Relaxed surfaces of Sc11Ge10 (I4/mmm)

Miller indices refer to the conventional cell with roughly a = 10.3 Å, c = 15.3 Å. A slab's termination, or an adsorbate's site, needn't be the most stable one. Unless it was free, the lattice is the bulk crystal's, which may come from another functional.

A (101) slab with Ge10Sc2 beyond the crystal's formula (Ge90Sc90), relaxed in r2SCAN:
180
Lattice="10.554 0 0 -0.548 17.9526 0 0 0 32.96" pbc="T T F"
Sc 0.648 5.522 7.68
Ge 5.018 13.791 7.767
Ge 9.173 3.279 7.917
Ge 1.446 8.453 7.912
Ge 6.784 17.753 7.941
Ge 3.325 11.871 7.963
Ge 0.964 2.769 8.425
Ge 3.12 6.705 8.419
Ge 5.765 11.455 8.447
Sc 4.192 9.233 8.536
Sc 9.962 0.481 8.606
Sc 2.239 14.29 8.646
Ge 8.261 15.945 8.599
Sc 4.149 17.416 8.634
Sc 7.799 5.382 8.748
Sc 9.483 8.515 8.738
Ge 6.901 7.885 9.012
Ge 8.951 11.244 8.957
Ge -0.391 13.396 8.959
Ge 1.502 16.876 9.006
Ge 4.101 2.167 9.054
Ge 5.268 4.365 9.071
Sc 1.226 10.95 9.333
Sc 7.001 2.089 9.353
Sc 7.295 13.568 9.626
Sc 2.471 4.502 9.849
Ge 4.821 14.978 10.033
Ge 10.285 6.026 10.078
Sc 1.938 1.067 10.617
Sc 5.05 6.819 10.623
Sc 6.811 10.027 10.629
Sc -0.404 15.872 10.64
Sc 1.642 7.885 10.742
Sc 4.114 12.398 10.705
Sc 9.758 3.415 10.77
Sc 6.695 16.892 10.775
Ge 4.955 0.733 11.143
Ge 6.965 4.422 11.206
Ge 9.84 9.722 11.198
Ge 1.376 13.416 11.152
Ge 3.748 9.636 11.328
Ge 9.399 0.705 11.377
Sc 2.868 16.049 11.565
Sc 4.529 3.348 11.736
Sc 8.368 7.097 11.651
Sc 9.475 12.384 11.664
Ge 6.8 12.192 12.132
Ge 8.218 14.765 12.116
Ge 1.825 3.176 12.231
Ge 3.257 5.743 12.241
Sc 1.645 10.836 12.745
Sc 7.266 1.854 12.783
Sc 0.535 5.591 12.786
Sc 5.529 14.547 12.771
Ge 8.594 4.575 13.247
Ge 6.297 8.25 13.193
Ge 0.067 8.258 13.21
Ge 3.013 13.552 13.185
Ge 0.798 17.214 13.202
Ge 5.078 17.21 13.214
Sc 3.242 7.86 13.748
Sc 5.039 11.067 13.704
Sc 8.284 16.812 13.74
Sc 0.053 2.065 13.773
Sc 8.359 10.07 13.821
Sc 0.309 14.522 13.821
Sc 3.368 1.081 13.865
Sc 5.842 5.544 13.85
Ge 5.308 2.918 14.384
Ge -0.27 11.92 14.353
Sc 7.777 13.324 14.519
Sc 2.765 4.334 14.586
Sc 8.72 6.907 15.074
Sc 3.173 15.874 15.073
Ge 3.218 9.993 15.23
Ge 8.777 0.976 15.26
Ge -0.035 4.419 15.383
Ge 1.22 6.682 15.381
Ge 4.983 13.401 15.372
Ge 6.245 15.642 15.361
Sc 6.073 0.473 15.62
Sc 7.774 3.547 15.638
Sc 0.507 9.482 15.611
Sc 2.225 12.545 15.603
Sc 5.841 8.522 15.955
Sc 0.309 17.466 15.977
Ge 6.975 11.342 16.215
Ge 9.049 15.031 16.229
Ge 1.995 2.335 16.261
Ge 4.048 6.052 16.251
Ge 3.579 0.423 16.745
Ge 6.506 5.712 16.709
Ge 8.559 9.43 16.699
Ge 0.957 14.686 16.731
Sc 4.713 3.243 17.006
Sc 9.697 12.252 16.983
Sc 10.047 2.283 17.349
Sc 2.78 8.218 17.322
Sc 4.481 11.292 17.34
Sc 7.781 17.172 17.357
Ge 9.334 5.082 17.579
Ge 0.035 7.346 17.578
Ge 3.761 14.076 17.599
Ge 5.023 16.316 17.588
Ge 7.336 1.772 17.73
Ge 1.777 10.788 17.7
Sc 1.834 4.858 17.886
Sc 6.833 13.844 17.887
Sc 7.789 7.43 18.374
Sc 2.229 16.393 18.441
Ge 5.246 8.847 18.576
Ge -0.278 17.798 18.607
Sc 2.195 1.695 19.139
Sc 4.712 6.221 19.11
Sc 7.186 10.684 19.095
Sc 9.697 15.195 19.139
Sc 7.312 3.904 19.212
Sc -0.053 9.7 19.187
Sc 1.722 12.905 19.22
Sc 5.516 0.698 19.256
Ge 1.96 7.19 19.713
Ge 4.928 12.507 19.746
Ge -0.067 3.507 19.75
Ge 4.257 3.515 19.767
Ge 9.208 12.503 19.758
Ge 6.993 16.166 19.775
Sc 8.909 0.929 20.215
Sc 10.019 6.173 20.174
Sc 3.288 9.911 20.177
Sc 4.477 15.17 20.189
Ge 7.297 6.022 20.719
Ge 8.729 8.589 20.729
Ge 1.788 14.952 20.844
Ge 3.206 17.525 20.828
Sc 6.025 8.417 21.224
Sc 2.186 4.668 21.309
Sc 0.531 17.333 21.296
Sc 7.138 13.668 21.395
Ge 6.806 2.129 21.632
Ge 1.155 11.059 21.583
Ge 0.714 2.042 21.762
Ge 3.589 7.343 21.754
Ge 5.599 11.032 21.817
Ge 8.631 16.302 21.808
Sc 8.912 3.88 22.218
Sc 0.797 8.349 22.19
Sc 3.311 12.825 22.185
Sc 3.743 1.738 22.331
Sc 5.504 4.945 22.337
Sc 8.616 10.697 22.343
Sc -0.144 13.845 22.32
Sc 5.893 17.32 22.255
Ge 0.269 5.739 22.882
Ge 5.185 14.74 22.927
Sc 8.083 7.262 23.111
Sc 2.711 16.15 23.334
Sc 9.328 0.815 23.627
Sc 3.553 9.676 23.607
Ge 3.653 3.88 23.948
Ge 5.286 7.4 23.889
Ge 6.453 9.597 23.906
Ge 1.603 0.521 24.003
Ge 8.504 12.841 23.954
Ge -0.157 16.322 24.001
Sc 1.071 3.25 24.222
Sc 2.755 6.383 24.212
Sc 5.857 12.301 24.327
Sc 7.767 15.427 24.314
Sc 6.363 2.532 24.424
Sc 0.592 11.284 24.354
Ge 1.745 13.773 24.361
Ge 4.789 0.309 24.513
Ge 7.434 5.06 24.541
Ge 9.59 8.996 24.536
Ge 9.108 3.312 25.048
Ge 1.381 8.486 25.043
Ge 3.222 11.965 25.019
Ge 6.681 17.846 24.997
Ge 4.988 15.926 25.193
Sc 9.906 6.243 25.28

A (101) slab with Ge8Sc2 beyond the crystal's formula (Ge88Sc90), relaxed in r2SCAN:
178
Lattice="10.554 0 0 -0.548 17.9526 0 0 0 32.96" pbc="T T F"
Sc 5.65 14.491 7.67
Ge 8.974 2.897 7.921
Ge 1.795 8.766 7.911
Ge 3.623 12.242 7.909
Ge 6.439 17.428 7.907
Ge 5.973 11.746 8.419
Ge 8.117 15.705 8.42
Sc 9.764 0.294 8.611
Ge 0.749 2.543 8.571
Ge 3.299 6.975 8.6
Sc 4.426 9.454 8.605
Sc 7.879 5.311 8.656
Sc 9.716 8.438 8.66
Sc 2.255 14.347 8.743
Sc 3.92 17.498 8.734
Ge 3.936 2.279 8.957
Ge 5.194 4.428 8.955
Ge 7.072 7.892 9.002
Ge 1.346 16.841 9.015
Ge 9.115 11.142 9.063
Ge -0.273 13.335 9.073
Sc 6.815 1.985 9.314
Sc 1.456 11.05 9.358
Sc 2.227 4.637 9.589
Sc 7.484 13.484 9.835
Ge 10.346 5.999 10.011
Ge 4.738 15.007 10.068
Sc 1.789 1.004 10.649
Sc 5.169 6.898 10.639
Sc 6.949 10.044 10.611
Sc 10.06 15.775 10.632
Sc 9.666 3.416 10.748
Sc 1.671 7.906 10.763
Sc 4.211 12.392 10.763
Sc 6.645 16.862 10.755
Ge 6.922 4.424 11.135
Ge 4.846 0.746 11.186
Ge 9.963 9.716 11.156
Ge 1.418 13.396 11.205
Ge 9.308 0.639 11.375
Ge 3.839 9.683 11.37
Sc 4.451 3.405 11.641
Sc 8.437 7.082 11.59
Sc 9.533 12.327 11.739
Sc 2.822 16.061 11.654
Ge 1.774 3.209 12.113
Ge 3.223 5.79 12.094
Ge 6.83 12.159 12.225
Ge 8.251 14.715 12.241
Sc 7.195 1.859 12.745
Sc 0.526 5.585 12.716
Sc 1.714 10.826 12.785
Sc 5.536 14.568 12.789
Ge 8.568 4.578 13.195
Ge 0.078 8.238 13.233
Ge 6.352 8.238 13.205
Ge 3.044 13.551 13.247
Ge 0.747 17.219 13.194
Ge 5.071 17.235 13.209
Sc 0.038 2.093 13.721
Sc 3.275 7.83 13.733
Sc 3.357 1.094 13.814
Sc 5.854 5.546 13.822
Sc 5.057 11.038 13.769
Sc 8.247 16.833 13.755
Sc 8.374 10.055 13.868
Sc 0.293 14.518 13.856
Ge 5.277 2.946 14.343
Ge -0.242 11.895 14.386
Sc 2.759 4.355 14.503
Sc 7.767 13.307 14.588
Sc 8.726 6.901 15.079
Sc 3.169 15.882 15.075
Ge 8.768 1.013 15.235
Ge -0.034 4.436 15.348
Ge 1.226 6.669 15.347
Ge 3.229 9.947 15.259
Ge 4.97 13.392 15.381
Ge 6.223 15.658 15.383
Sc 6.057 0.507 15.611
Sc 7.771 3.571 15.605
Sc 0.522 9.454 15.631
Sc 2.225 12.522 15.636
Sc 5.861 8.487 15.983
Sc 0.29 17.497 15.954
Ge 1.971 2.368 16.207
Ge 4.048 6.054 16.223
Ge 9.05 15.029 16.249
Ge 6.998 11.309 16.264
Ge 3.556 0.456 16.696
Ge 6.506 5.711 16.737
Ge 0.956 14.688 16.711
Ge 8.583 9.397 16.753
Sc 4.693 3.278 16.977
Sc 9.716 12.221 17.006
Sc 10.032 2.31 17.329
Sc 4.497 11.258 17.35
Sc 7.781 17.195 17.324
Sc 2.783 8.194 17.355
Ge 9.328 5.096 17.613
Ge 0.034 7.329 17.612
Ge 3.783 14.06 17.577
Ge 5.036 16.325 17.579
Ge 7.325 1.818 17.701
Ge 1.786 10.752 17.725
Sc 1.828 4.864 17.881
Sc 6.837 13.836 17.885
Sc 2.239 16.41 18.372
Sc 7.795 7.41 18.457
Ge 5.277 8.819 18.617
Ge -0.306 17.823 18.574
Sc 2.18 1.71 19.092
Sc 4.7 6.219 19.139
Sc 7.197 10.67 19.146
Sc 9.713 15.199 19.104
Sc 5.497 0.726 19.191
Sc 7.279 3.935 19.227
Sc -0.038 9.672 19.239
Sc 1.759 12.884 19.205
Ge -0.078 3.527 19.727
Ge 6.962 16.166 19.713
Ge 4.202 3.527 19.755
Ge 1.986 7.187 19.765
Ge 4.936 12.482 19.751
Ge 9.259 12.498 19.766
Sc 8.84 0.939 20.175
Sc 10.028 6.18 20.244
Sc 3.359 9.906 20.215
Sc 4.47 15.149 20.171
Ge 1.756 15.002 20.719
Ge 3.177 17.558 20.735
Ge 8.78 8.556 20.847
Ge 7.332 5.974 20.866
Sc 0.473 17.39 21.221
Sc 6.103 8.36 21.319
Sc 7.184 13.657 21.306
Sc 2.117 4.683 21.37
Ge 6.715 2.082 21.591
Ge 1.246 11.126 21.585
Ge 0.591 2.049 21.804
Ge 3.632 7.34 21.825
Ge 5.708 11.019 21.774
Ge 8.589 16.322 21.755
Sc 8.883 3.859 22.197
Sc 0.888 8.349 22.212
Sc 3.361 12.855 22.205
Sc 5.795 17.326 22.197
Sc 3.605 1.721 22.349
Sc 5.385 4.867 22.321
Sc 8.765 10.761 22.311
Sc -0.054 13.943 22.328
Ge 0.208 5.766 22.949
Ge 5.268 14.71 22.892
Sc 2.523 16.233 23.125
Sc 8.327 7.127 23.371
Sc 9.098 0.714 23.602
Sc 3.739 9.78 23.646
Ge 1.44 0.623 23.897
Ge 8.66 12.877 23.945
Ge -0.275 16.382 23.887
Ge 3.482 3.872 23.958
Ge 5.36 7.336 24.005
Ge 6.618 9.486 24.003
Sc 6.086 12.22 24.226
Sc 7.751 15.371 24.217
Sc 0.839 3.326 24.3
Sc 2.675 6.454 24.304
Sc 0.79 11.471 24.349
Sc 6.128 2.311 24.355
Ge 7.255 4.79 24.36
Ge 9.806 9.222 24.389
Ge 4.581 0.019 24.541
Ge 1.889 14.012 24.54
Ge 8.759 2.999 25.049
Ge 1.58 8.868 25.039
Ge 3.567 12.29 25.053
Ge 6.383 17.476 25.051
Sc 4.356 15.226 25.29

A (101) slab with Ge6Sc4 beyond the crystal's formula (Ge86Sc92), relaxed in r2SCAN:
178
Lattice="10.554 0 0 -0.548 17.9526 0 0 0 32.96" pbc="T T F"
Sc 0.166 4.888 7.417
Sc 5.705 14.559 7.666
Ge 8.891 3.035 7.921
Ge 3.494 12.037 7.906
Ge 6.456 17.452 7.888
Ge 1.506 7.137 8.278
Ge 0.883 2.551 8.413
Ge 5.948 11.757 8.384
Ge 8.15 15.719 8.403
Sc 9.764 0.333 8.522
Sc 4.464 9.536 8.591
Sc 7.658 5.33 8.687
Sc 9.565 8.432 8.697
Sc 2.274 14.301 8.728
Sc 3.939 17.473 8.72
Ge 3.921 2.23 8.987
Ge 5.109 4.379 8.966
Ge 6.924 7.916 8.984
Ge 9.132 11.143 9.011
Ge 1.374 16.812 9.017
Ge -0.269 13.328 9.068
Sc 6.776 1.992 9.298
Sc 1.424 11.055 9.457
Sc 2.354 4.607 9.684
Sc 7.48 13.484 9.823
Ge 10.346 6.018 9.926
Ge 4.748 14.986 10.059
Sc 1.792 1.021 10.618
Sc 9.7 3.413 10.647
Sc 6.933 10.061 10.616
Sc 10.052 15.788 10.605
Sc 5.16 6.85 10.73
Sc 4.192 12.396 10.72
Sc 6.641 16.858 10.708
Sc 1.63 7.915 10.92
Ge 4.851 0.741 11.178
Ge 6.932 4.452 11.176
Ge 9.934 9.692 11.166
Ge 1.423 13.38 11.21
Ge 9.297 0.673 11.293
Ge 3.772 9.654 11.284
Sc 8.411 7.084 11.604
Sc 2.819 16.056 11.639
Sc 4.474 3.393 11.687
Sc 9.539 12.327 11.735
Ge 1.803 3.2 12.134
Ge 3.197 5.798 12.13
Ge 6.847 12.147 12.221
Ge 8.267 14.709 12.227
Sc 7.196 1.858 12.733
Sc 0.524 5.562 12.806
Sc 1.696 10.84 12.808
Sc 5.545 14.557 12.778
Ge 8.57 4.583 13.172
Ge 6.346 8.232 13.201
Ge 3.05 13.54 13.244
Ge 0.753 17.214 13.186
Ge 5.068 17.226 13.195
Ge 0.052 8.228 13.261
Sc 0.028 2.095 13.694
Sc 8.249 16.831 13.722
Sc 3.352 1.088 13.815
Sc 5.861 5.541 13.849
Sc 3.288 7.834 13.78
Sc 5.055 11.05 13.753
Sc 0.296 14.516 13.849
Sc 8.365 10.061 13.867
Ge 5.287 2.937 14.349
Ge -0.252 11.897 14.391
Sc 2.765 4.346 14.525
Sc 7.761 13.318 14.587
Sc 8.721 6.901 15.089
Sc 3.174 15.877 15.07
Ge 8.771 1.001 15.212
Ge 3.232 9.966 15.257
Ge -0.003 4.409 15.388
Ge 1.245 6.667 15.378
Ge 4.971 13.394 15.372
Ge 6.217 15.655 15.366
Sc 6.064 0.494 15.603
Sc 7.785 3.564 15.596
Sc 0.522 9.466 15.645
Sc 2.228 12.53 15.65
Sc 0.291 17.49 15.946
Sc 5.855 8.503 15.978
Ge 1.982 2.354 16.214
Ge 4.046 6.057 16.228
Ge 9.055 15.027 16.248
Ge 6.99 11.32 16.263
Ge 3.564 0.444 16.697
Ge 6.508 5.708 16.732
Ge 8.573 9.411 16.746
Ge 0.951 14.69 16.712
Sc 4.699 3.262 16.982
Sc 9.715 12.227 17.014
Sc 10.032 2.299 17.315
Sc 7.778 17.188 17.311
Sc 2.769 8.201 17.364
Sc 4.491 11.271 17.357
Ge 9.309 5.098 17.583
Ge 0.003 7.355 17.572
Ge 3.789 14.062 17.594
Ge 5.035 16.323 17.588
Ge 7.322 1.799 17.703
Ge 1.783 10.763 17.748
Sc 1.833 4.863 17.871
Sc 6.832 13.84 17.89
Sc 7.789 7.419 18.435
Sc 2.245 16.399 18.373
Ge 5.267 8.827 18.611
Ge -0.296 17.82 18.569
Sc 2.189 1.704 19.093
Sc 4.693 6.224 19.111
Sc 7.202 10.677 19.145
Sc 9.71 15.202 19.111
Sc 5.499 0.715 19.207
Sc 7.266 3.931 19.18
Sc 1.757 12.886 19.238
Sc -0.028 9.67 19.266
Ge -0.052 3.536 19.699
Ge 6.956 16.177 19.716
Ge 4.208 3.533 19.759
Ge 1.984 7.182 19.788
Ge 4.938 12.491 19.765
Ge 9.253 12.504 19.774
Sc 8.858 0.925 20.152
Sc 10.03 6.203 20.154
Sc 3.358 9.907 20.227
Sc 4.461 15.16 20.182
Ge 1.739 15.009 20.733
Ge 3.159 17.57 20.739
Ge 7.357 5.967 20.83
Ge 8.751 8.564 20.826
Sc 0.467 17.391 21.225
Sc 6.08 8.372 21.274
Sc 7.187 13.661 21.321
Sc 2.143 4.681 21.356
Ge 6.782 2.111 21.676
Ge 1.257 11.092 21.667
Ge 8.583 16.338 21.75
Ge 0.62 2.073 21.794
Ge 3.622 7.313 21.784
Ge 5.703 11.024 21.782
Sc 8.924 3.849 22.04
Sc 5.395 4.914 22.231
Sc 5.814 17.322 22.24
Sc 3.621 1.704 22.344
Sc 0.854 8.351 22.313
Sc 8.762 10.744 22.342
Sc 3.365 12.859 22.252
Sc -0.046 13.93 22.355
Ge 5.258 14.731 22.901
Ge 0.208 5.747 23.034
Sc 2.526 16.234 23.137
Sc 8.2 7.158 23.276
Sc 9.13 0.71 23.503
Sc 3.778 9.772 23.662
Ge 1.422 0.621 23.949
Ge 8.632 12.906 23.943
Ge -0.279 16.39 23.892
Ge 3.63 3.849 23.976
Ge 5.445 7.386 23.994
Ge 6.633 9.534 23.973
Sc 6.067 12.244 24.24
Sc 7.732 15.417 24.232
Sc 0.989 3.333 24.263
Sc 2.896 6.435 24.273
Sc 6.09 2.228 24.369
Sc 0.79 11.431 24.438
Ge 9.671 9.214 24.547
Ge 4.606 0.008 24.576
Ge 1.856 13.999 24.557
Ge 9.048 4.628 24.682
Ge 1.663 8.73 25.039
Ge 3.55 12.265 25.072
Ge 6.512 17.681 25.054
Sc 4.301 15.159 25.294
Sc -0.166 6.877 25.543

A (101) slab with Ge6Sc2 beyond the crystal's formula (Ge86Sc90), relaxed in r2SCAN:
176
Lattice="10.554 0 0 -0.548 17.9526 0 0 0 32.96" pbc="T T F"
Sc 5.655 14.484 7.681
Ge 8.997 2.904 7.934
Ge 3.604 12.168 7.899
Ge 6.444 17.423 7.905
Ge 1.941 8.429 8.22
Ge 5.974 11.753 8.435
Ge 8.125 15.711 8.42
Sc 9.778 0.312 8.618
Ge 0.787 2.562 8.589
Sc 7.85 5.305 8.643
Sc 4.39 9.495 8.567
Sc 9.764 8.391 8.694
Sc 2.275 14.32 8.737
Sc 3.925 17.498 8.732
Ge 3.926 2.283 8.944
Ge 5.179 4.422 8.959
Ge 7.046 7.874 8.989
Ge 1.361 16.823 9.019
Ge 9.137 11.098 9.056
Ge -0.242 13.288 9.08
Sc 6.809 2.017 9.302
Sc 1.476 10.957 9.371
Sc 2.258 4.647 9.566
Sc 7.512 13.476 9.822
Ge 10.363 5.98 10.018
Ge 4.748 15.012 10.072
Sc 6.923 10.032 10.61
Sc 10.067 15.754 10.622
Sc 1.799 0.989 10.654
Sc 9.672 3.41 10.75
Sc 5.191 6.866 10.664
Sc 1.625 7.942 10.836
Sc 4.218 12.394 10.753
Sc 6.651 16.864 10.753
Ge 6.913 4.43 11.131
Ge 4.849 0.742 11.185
Ge 9.918 9.696 11.19
Ge 1.431 13.371 11.2
Ge 9.315 0.636 11.377
Ge 3.831 9.68 11.353
Sc 4.443 3.396 11.642
Sc 8.438 7.065 11.584
Sc 9.544 12.314 11.738
Sc 2.826 16.052 11.652
Ge 1.771 3.21 12.101
Ge 3.212 5.796 12.068
Ge 6.839 12.162 12.212
Ge 8.258 14.702 12.238
Sc 7.193 1.864 12.735
Sc 0.524 5.58 12.724
Sc 1.729 10.836 12.802
Sc 5.541 14.571 12.79
Ge 8.566 4.584 13.203
Ge 6.349 8.229 13.199
Ge 3.051 13.548 13.25
Ge 0.749 17.214 13.191
Ge 5.075 17.239 13.199
Ge 0.056 8.227 13.27
Sc 0.038 2.094 13.718
Sc 3.291 7.83 13.734
Sc 3.355 1.097 13.807
Sc 5.863 5.544 13.828
Sc 5.069 11.052 13.772
Sc 8.245 16.825 13.75
Sc 8.374 10.049 13.872
Sc 0.297 14.515 13.857
Ge 5.275 2.947 14.34
Ge -0.241 11.892 14.392
Sc 2.757 4.362 14.492
Sc 7.768 13.305 14.59
Sc 8.722 6.898 15.089
Sc 3.174 15.88 15.073
Ge 8.765 1.007 15.226
Ge -0.031 4.432 15.346
Ge 3.234 9.951 15.252
Ge 1.233 6.67 15.35
Ge 4.972 13.392 15.378
Ge 6.219 15.652 15.384
Sc 6.057 0.506 15.606
Sc 7.765 3.564 15.605
Sc 0.525 9.458 15.644
Sc 2.228 12.524 15.641
Sc 0.291 17.495 15.949
Sc 5.863 8.487 15.986
Ge 1.974 2.369 16.198
Ge 4.05 6.057 16.215
Ge 9.052 15.029 16.248
Ge 6.998 11.31 16.268
Ge 3.556 0.455 16.692
Ge 6.504 5.708 16.745
Ge 0.955 14.689 16.712
Ge 8.58 9.395 16.762
Sc 4.691 3.278 16.974
Sc 9.715 12.223 17.011
Sc 10.03 2.306 17.316
Sc 7.778 17.194 17.319
Sc 2.789 8.201 17.355
Sc 4.497 11.259 17.354
Ge 9.321 5.095 17.61
Ge 0.031 7.333 17.614
Ge 3.787 14.066 17.577
Ge 5.034 16.326 17.582
Ge 7.32 1.814 17.708
Ge 1.789 10.758 17.734
Sc 1.832 4.867 17.871
Sc 6.832 13.837 17.887
Sc 2.238 16.413 18.37
Sc 7.797 7.403 18.468
Ge 5.279 8.817 18.62
Ge -0.307 17.826 18.568
Sc 2.18 1.715 19.088
Sc 4.691 6.221 19.132
Sc 9.709 15.203 19.103
Sc 5.485 0.713 19.188
Sc 7.263 3.935 19.226
Sc -0.038 9.671 19.242
Sc 7.199 10.668 19.153
Sc 1.761 12.893 19.21
Ge -0.056 3.537 19.69
Ge 6.955 16.17 19.71
Ge 4.205 3.536 19.761
Ge 1.988 7.181 19.757
Ge 4.931 12.479 19.761
Ge 9.257 12.503 19.769
Sc 8.825 0.929 20.158
Sc 10.03 6.185 20.236
Sc 3.361 9.901 20.225
Sc 4.465 15.147 20.17
Ge 1.748 15.015 20.722
Ge 3.167 17.555 20.748
Ge 7.343 5.969 20.892
Ge 8.783 8.555 20.859
Sc 0.462 17.404 21.222
Sc 6.111 8.368 21.319
Sc 7.18 13.666 21.308
Sc 2.116 4.7 21.376
Ge 6.723 2.085 21.607
Ge 1.239 11.129 21.583
Ge 0.636 2.069 21.77
Ge 3.641 7.334 21.829
Ge 5.705 11.023 21.775
Ge 8.575 16.346 21.76
Sc 8.929 3.823 22.124
Sc 0.882 8.355 22.21
Sc 3.355 12.853 22.207
Sc 5.788 17.323 22.207
Sc 5.363 4.899 22.296
Sc 8.755 10.775 22.306
Sc -0.061 13.964 22.338
Sc 3.631 1.733 22.35
Ge 0.191 5.785 22.942
Ge 5.258 14.705 22.888
Sc 2.494 16.241 23.138
Sc 8.296 7.118 23.394
Sc 9.078 0.808 23.589
Sc 3.745 9.748 23.658
Ge 1.417 0.667 23.904
Ge 8.645 12.895 23.941
Ge -0.306 16.429 23.88
Ge 3.508 3.891 23.971
Ge 5.375 7.343 24.001
Ge 6.628 9.482 24.016
Sc 6.081 12.22 24.228
Sc 7.731 15.397 24.223
Sc 0.791 3.374 24.266
Sc 2.704 6.46 24.317
Sc 0.776 11.453 24.342
Sc 6.164 2.27 24.393
Ge 9.767 9.203 24.371
Ge 4.58 0.012 24.525
Ge 1.881 14.006 24.54
Ge 8.613 3.335 24.74
Ge 1.557 8.861 25.026
Ge 3.562 12.294 25.055
Ge 6.402 17.55 25.061
Sc 4.351 15.233 25.279

A (101) slab with Ge8Sc6 beyond the crystal's formula (Ge88Sc94), relaxed in r2SCAN:
182
Lattice="10.554 0 0 -0.548 17.9526 0 0 0 33.6987" pbc="T T F"
Sc 5.76 0.08 7.719
Sc 6.207 8.315 8.041
Sc 0.471 17.086 8.013
Ge 1.992 2.529 8.224
Ge 7.083 11.303 8.245
Ge 4.087 6.025 8.25
Ge 9.088 14.916 8.276
Ge 3.465 0.659 8.681
Ge 6.443 5.543 8.782
Ge 8.705 9.527 8.797
Ge 0.923 14.449 8.774
Sc 4.737 3.276 8.884
Sc 9.84 12.132 8.89
Sc 10.041 2.31 9.064
Sc 2.782 8.166 9.102
Sc 4.561 11.257 9.093
Ge 7.341 1.694 9.152
Sc 7.882 17.1 9.187
Ge 9.576 5.005 9.409
Ge 0.214 7.179 9.417
Ge 1.948 10.689 9.376
Ge 4.015 13.935 9.365
Ge 5.273 16.043 9.398
Sc 1.901 4.87 9.67
Sc 6.964 13.736 9.683
Sc 2.481 16.29 10.112
Sc 7.974 7.308 10.223
Ge 5.305 8.802 10.444
Ge -0.248 17.803 10.42
Sc 7.381 3.852 10.929
Sc 5.607 0.663 11.032
Sc 2.167 1.739 11.047
Sc 0.068 9.634 10.984
Sc 1.851 12.835 10.978
Sc 4.706 6.205 11.097
Sc 7.226 10.661 11.097
Sc 9.756 15.182 11.09
Ge 10.397 3.515 11.538
Ge 4.924 12.499 11.538
Ge 1.939 7.206 11.56
Ge 6.986 16.206 11.598
Ge 4.306 3.461 11.654
Ge 9.327 12.457 11.658
Sc 8.956 0.89 12.047
Sc 3.385 9.883 12.012
Sc 10.047 6.16 12.096
Sc 4.543 15.119 12.071
Ge 1.842 14.974 12.546
Ge 3.255 17.489 12.548
Ge 7.352 5.927 12.581
Ge 8.809 8.563 12.592
Sc 2.206 4.637 13.141
Sc 6.09 8.36 13.146
Sc 7.24 13.634 13.135
Sc 0.549 17.36 13.158
Ge 6.847 2.05 13.535
Ge 0.619 2.065 13.58
Ge 3.577 7.354 13.594
Ge 1.325 11.04 13.567
Ge 5.642 11.035 13.593
Ge 8.606 16.347 13.603
Sc 3.79 1.651 14.081
Sc 5.566 4.844 14.104
Sc 8.818 10.66 14.112
Sc 0.058 13.862 14.095
Sc 8.894 3.876 14.197
Sc 0.837 8.337 14.212
Sc 3.379 12.852 14.206
Sc 5.86 17.302 14.206
Ge 0.281 5.715 14.746
Ge 5.308 14.697 14.746
Sc 8.307 7.126 14.929
Sc 2.771 16.106 14.931
Sc 3.725 9.692 15.443
Sc 9.272 0.714 15.454
Ge 3.749 3.765 15.598
Ge 8.793 12.777 15.602
Ge 1.779 0.478 15.737
Ge 5.504 7.2 15.739
Ge 6.769 9.478 15.741
Ge 0.002 16.188 15.755
Sc 1.047 3.273 15.991
Sc 2.759 6.335 15.999
Sc 6.084 12.269 15.999
Sc 7.79 15.33 16.002
Sc 6.384 2.313 16.321
Sc 0.857 11.302 16.328
Ge 7.52 5.138 16.614
Ge 9.6 8.841 16.612
Ge 2.001 14.116 16.616
Ge 4.052 17.817 16.605
Ge 9.101 3.226 17.083
Ge 1.502 8.501 17.086
Ge 3.582 12.204 17.085
Ge 6.502 17.477 17.094
Sc 10.245 6.04 17.37
Sc 4.718 15.029 17.378
Sc 3.312 2.011 17.696
Sc 5.018 5.073 17.7
Sc 8.343 11.007 17.7
Sc 10.055 14.069 17.707
Ge 0.546 1.154 17.943
Ge 4.333 7.864 17.958
Ge 5.598 10.142 17.959
Ge 9.323 16.864 17.961
Ge 2.309 4.565 18.096
Ge 7.353 13.577 18.101
Sc 1.83 16.628 18.245
Sc 7.377 7.649 18.256
Sc 8.331 1.235 18.768
Sc 2.795 10.216 18.769
Ge 5.794 2.645 18.953
Ge 0.267 11.627 18.953
Sc 5.242 0.04 19.492
Sc 7.723 4.49 19.493
Sc 10.265 9.005 19.487
Sc 2.208 13.466 19.501
Sc 0.49 3.48 19.604
Sc 2.284 6.682 19.587
Sc 5.536 12.498 19.594
Sc 7.312 15.691 19.618
Ge 2.496 0.995 20.096
Ge 5.46 6.307 20.106
Ge 9.777 6.302 20.132
Ge 7.525 9.988 20.105
Ge -0.071 15.277 20.119
Ge 4.255 15.292 20.163
Sc 10.005 17.934 20.541
Sc 3.862 3.708 20.563
Sc 5.012 8.982 20.553
Sc 8.896 12.705 20.558
Ge 2.293 8.778 21.107
Ge 3.75 11.414 21.118
Ge 9.26 2.368 21.153
Ge 7.299 17.805 21.15
Sc 6.559 2.223 21.628
Sc 1.055 11.181 21.602
Sc 7.717 7.459 21.687
Sc 2.146 16.452 21.652
Ge 1.775 4.884 22.041
Ge 6.796 13.881 22.045
Ge 4.116 1.136 22.101
Ge 9.163 10.136 22.139
Ge 6.178 4.843 22.16
Ge 0.705 13.827 22.16
Sc 1.346 2.16 22.609
Sc 3.876 6.681 22.602
Sc 6.396 11.137 22.601
Sc 9.251 4.507 22.721
Sc 0.48 7.708 22.714
Sc 8.935 15.602 22.652
Sc 5.495 16.679 22.667
Sc 3.721 13.49 22.77
Ge 5.797 8.54 23.255
Ge 0.248 17.491 23.279
Sc 3.128 10.034 23.476
Sc 8.621 1.052 23.587
Sc 4.138 3.606 24.016
Sc 9.201 12.472 24.029
Ge 5.829 1.299 24.3
Ge 7.087 3.407 24.333
Ge 9.154 6.653 24.323
Ge 0.334 10.163 24.282
Ge 1.526 12.337 24.29
Sc 3.22 0.242 24.512
Ge 3.761 15.648 24.546
Sc 6.541 6.085 24.606
Sc 8.32 9.176 24.597
Sc 1.061 15.032 24.635
Sc 1.262 5.21 24.808
Sc 6.365 14.066 24.815
Ge 10.179 2.892 24.924
Ge 2.397 7.815 24.901
Ge 4.659 11.798 24.917
Ge 7.637 16.683 25.017
Ge 2.014 2.425 25.422
Ge 7.015 11.317 25.448
Ge 4.019 6.039 25.454
Ge 9.11 14.813 25.475
Sc 0.077 0.256 25.686
Sc 4.895 9.027 25.658
Sc 5.342 17.262 25.979
